Relaxed structures: Fm-3m Au(111) on I41/amd TiO2(101)

11 cells of Au(111) on 4 of TiO2(101), with [2-31] along [010]; the film is strained by +0.8% and −4.4% in the plane and +2.4% along its normal. The learned potential PET-MAD placed the film on the substrate, for up to three pairs of terminations. DFT then relaxed up to 6 Å on each side of the interface, with the rest of the substrate held and the rest of the film rigid, and the same atoms of each slab alone.

The interface (Au55O96Ti48), relaxed in r2SCAN+rVV10:
199
Lattice="-7.5706 0 0 0 -10.2416 0 0 0 46.08" pbc="T T F"
O -3.79 -9.292 6.99
O -0.004 -9.292 6.99
O -5.682 -4.171 6.99
O -1.897 -4.171 6.99
O -5.68 -7.179 7.623
O -1.895 -7.179 7.623
O -3.788 -2.058 7.623
O -0.002 -2.058 7.623
Ti -3.789 -7.681 7.845
Ti -0.004 -7.681 7.845
Ti -5.682 -2.56 7.845
Ti -1.896 -2.56 7.845
O -3.788 -5.726 8.395
O -0.003 -5.726 8.395
Ti -5.687 -5.349 8.413
Ti -1.901 -5.349 8.413
O -5.681 -0.605 8.395
O -1.896 -0.605 8.395
Ti -3.794 -0.228 8.413
Ti -0.009 -0.228 8.413
O -3.787 -8.616 9.354
O -0.002 -8.616 9.354
O -5.68 -3.495 9.354
O -1.895 -3.495 9.354
O -5.679 -5.74 10.452
O -1.894 -5.74 10.452
O -3.787 -0.619 10.452
O -0.001 -0.619 10.452
Ti -7.567 -9.104 11.249
Ti -3.781 -9.104 11.249
Ti -5.674 -3.983 11.249
Ti -1.889 -3.983 11.249
O -5.678 -8.701 11.375
O -1.893 -8.701 11.375
O -3.785 -3.581 11.375
O 0 -3.581 11.375
O -3.785 -7.223 11.93
O 0 -7.223 11.93
O -5.678 -2.102 11.93
O -1.893 -2.102 11.93
Ti -5.678 -6.856 12.076
Ti -1.893 -6.856 12.076
Ti -3.785 -1.735 12.076
Ti 0 -1.735 12.076
O -3.785 -10.133 12.81
O 0 -10.133 12.81
O -5.678 -5.012 12.81
O -1.893 -5.012 12.81
O -5.678 -7.189 13.981
O -1.893 -7.189 13.981
O -3.785 -2.068 13.981
O 0 -2.068 13.981
Ti -5.678 -5.345 14.714
Ti -1.893 -5.345 14.714
Ti -3.785 -0.224 14.714
Ti 0 -0.224 14.714
O -5.678 -10.099 14.86
O -1.893 -10.099 14.86
O -3.785 -4.978 14.86
O 0 -4.978 14.86
O -3.785 -8.622 15.448
O 0 -8.622 15.448
O -5.678 -3.501 15.448
O -1.893 -3.501 15.448
Ti -5.678 -8.255 15.594
Ti -1.893 -8.255 15.594
Ti -3.785 -3.134 15.594
Ti 0 -3.134 15.594
O -5.678 -6.411 16.327
O -1.893 -6.411 16.327
O -3.785 -1.291 16.327
O 0 -1.291 16.327
O -5.678 -8.588 17.498
O -1.893 -8.588 17.498
O -3.785 -3.467 17.498
O 0 -3.467 17.498
Ti -5.678 -6.744 18.232
Ti -1.893 -6.744 18.232
Ti -3.785 -1.623 18.232
Ti 0 -1.623 18.232
O -3.785 -6.377 18.378
O 0 -6.377 18.378
O -5.678 -1.256 18.378
O -1.893 -1.256 18.378
O -3.785 -10.021 18.965
O 0 -10.021 18.965
O -5.678 -4.9 18.965
O -1.893 -4.9 18.965
Ti -5.678 -9.654 19.111
Ti -1.893 -9.654 19.111
Ti -3.785 -4.533 19.111
Ti 0 -4.533 19.111
O -5.678 -7.81 19.844
O -1.893 -7.81 19.844
O -3.785 -2.69 19.844
O 0 -2.69 19.844
O -5.678 -9.987 21.015
O -1.893 -9.987 21.015
O -3.785 -4.866 21.015
O 0 -4.866 21.015
Ti -5.678 -8.143 21.749
Ti -1.893 -8.143 21.749
Ti -3.785 -3.022 21.749
Ti 0 -3.022 21.749
O -3.786 -7.784 21.877
O 0 -7.784 21.876
O -5.678 -2.663 21.876
O -1.893 -2.663 21.877
O -5.679 -6.304 22.462
O -1.893 -6.304 22.466
O -3.786 -1.184 22.464
O -0.001 -1.183 22.463
Ti -3.786 -5.907 22.587
Ti 0 -5.907 22.586
Ti -5.679 -0.786 22.584
Ti -1.894 -0.787 22.588
O -5.678 -9.25 23.366
O -1.891 -9.25 23.366
O -7.569 -4.129 23.365
O -3.786 -4.13 23.367
O -3.794 -6.362 24.487
O 0.001 -6.359 24.488
O -5.684 -1.241 24.484
O -1.896 -1.239 24.491
Ti -5.678 -9.584 25.361
Ti -1.891 -9.582 25.358
O -7.57 -9.207 25.425
O -3.786 -9.212 25.422
Ti -7.568 -4.461 25.358
Ti -3.781 -4.464 25.361
O -5.677 -4.094 25.428
O -1.893 -4.084 25.419
Ti -3.787 -7.275 26.036
Ti -0.001 -7.267 26.038
Ti -1.894 -2.151 26.042
Ti -5.678 -2.149 26.031
O -5.681 -7.762 26.168
O -1.893 -7.765 26.159
O -3.788 -2.642 26.157
O 0 -2.644 26.169
O -3.763 -5.622 26.828
O -0.009 -5.609 26.826
O -5.675 -0.498 26.823
O -1.883 -0.492 26.83
Au -3.801 -8.556 29.21
Au -1.04 -7.657 29.237
Au -2.416 -2.989 29.205
Au -6.549 -9.489 29.284
Au -5.865 -6.724 29.3
Au -3.103 -5.776 29.296
Au -0.354 -4.842 29.288
Au -5.179 -3.894 29.251
Au -7.246 -2.07 29.274
Au -4.478 -1.133 29.303
Au -1.731 -0.185 29.296
Au -3.381 -10.181 31.722
Au -0.632 -9.259 31.737
Au -2.693 -7.393 31.726
Au -7.516 -6.468 31.737
Au -4.76 -5.528 31.727
Au -2.005 -4.6 31.724
Au -6.824 -3.674 31.748
Au -4.064 -2.74 31.744
Au -1.321 -1.81 31.729
Au -6.138 -0.879 31.735
Au -5.441 -8.328 31.755
Au -5.033 -9.919 34.147
Au -2.281 -8.988 34.147
Au -7.098 -8.057 34.147
Au -4.345 -7.126 34.147
Au -1.592 -6.195 34.147
Au -6.41 -5.264 34.147
Au -3.657 -4.333 34.147
Au -0.904 -3.402 34.147
Au -5.722 -2.471 34.147
Au -2.969 -1.54 34.147
Au -0.216 -0.609 34.147
Au -6.64 -9.612 36.582
Au -3.887 -8.681 36.582
Au -1.134 -7.75 36.582
Au -5.952 -6.819 36.582
Au -3.199 -5.888 36.582
Au -0.446 -4.957 36.582
Au -5.264 -4.026 36.582
Au -2.511 -3.095 36.582
Au -7.328 -2.164 36.582
Au -4.576 -1.233 36.582
Au -1.823 -0.302 36.582
Au -0.68 -9.313 39.082
Au -5.498 -8.382 39.082
Au -2.745 -7.45 39.082
Au -7.562 -6.519 39.082
Au -4.809 -5.588 39.082
Au -2.056 -4.657 39.082
Au -6.874 -3.726 39.082
Au -4.121 -2.795 39.082
Au -1.368 -1.864 39.082
Au -6.186 -0.933 39.082
Au -3.433 -0.002 39.082

The strained slab of Fm-3m Au(111) alone (Au55), relaxed in r2SCAN+rVV10:
55
Lattice="-7.5706 0 0 0 -10.2416 0 0 0 23.04" pbc="T T F"
Au -6.565 -9.537 6.586
Au -3.814 -8.605 6.581
Au -1.064 -7.678 6.582
Au -5.88 -6.745 6.589
Au -3.124 -5.813 6.587
Au -0.371 -4.883 6.583
Au -5.19 -3.951 6.587
Au -2.436 -3.021 6.582
Au -7.255 -2.088 6.587
Au -4.502 -1.158 6.586
Au -1.751 -0.228 6.584
Au -3.381 -10.181 9.087
Au -0.628 -9.251 9.082
Au -5.445 -8.319 9.087
Au -2.692 -7.39 9.087
Au -7.512 -6.459 9.085
Au -4.758 -5.527 9.087
Au -2.005 -4.596 9.086
Au -6.824 -3.666 9.086
Au -4.07 -2.733 9.084
Au -1.317 -1.802 9.088
Au -6.134 -0.872 9.089
Au -4.999 -9.882 11.524
Au -2.246 -8.951 11.524
Au -7.064 -8.02 11.524
Au -4.311 -7.089 11.524
Au -1.558 -6.158 11.524
Au -6.376 -5.227 11.524
Au -3.623 -4.296 11.524
Au -0.87 -3.365 11.524
Au -5.687 -2.434 11.524
Au -2.934 -1.503 11.524
Au -0.181 -0.572 11.524
Au -6.606 -9.575 13.959
Au -3.853 -8.644 13.959
Au -1.1 -7.713 13.959
Au -5.918 -6.782 13.959
Au -3.165 -5.851 13.959
Au -0.412 -4.92 13.959
Au -5.229 -3.989 13.959
Au -2.476 -3.058 13.959
Au -7.294 -2.127 13.959
Au -4.541 -1.196 13.959
Au -1.788 -0.265 13.959
Au -3.398 -10.207 16.459
Au -0.645 -9.275 16.459
Au -5.463 -8.345 16.459
Au -2.71 -7.413 16.459
Au -7.528 -6.482 16.459
Au -4.775 -5.551 16.459
Au -2.022 -4.62 16.459
Au -6.84 -3.689 16.459
Au -4.087 -2.758 16.459
Au -1.334 -1.827 16.459
Au -6.151 -0.896 16.459
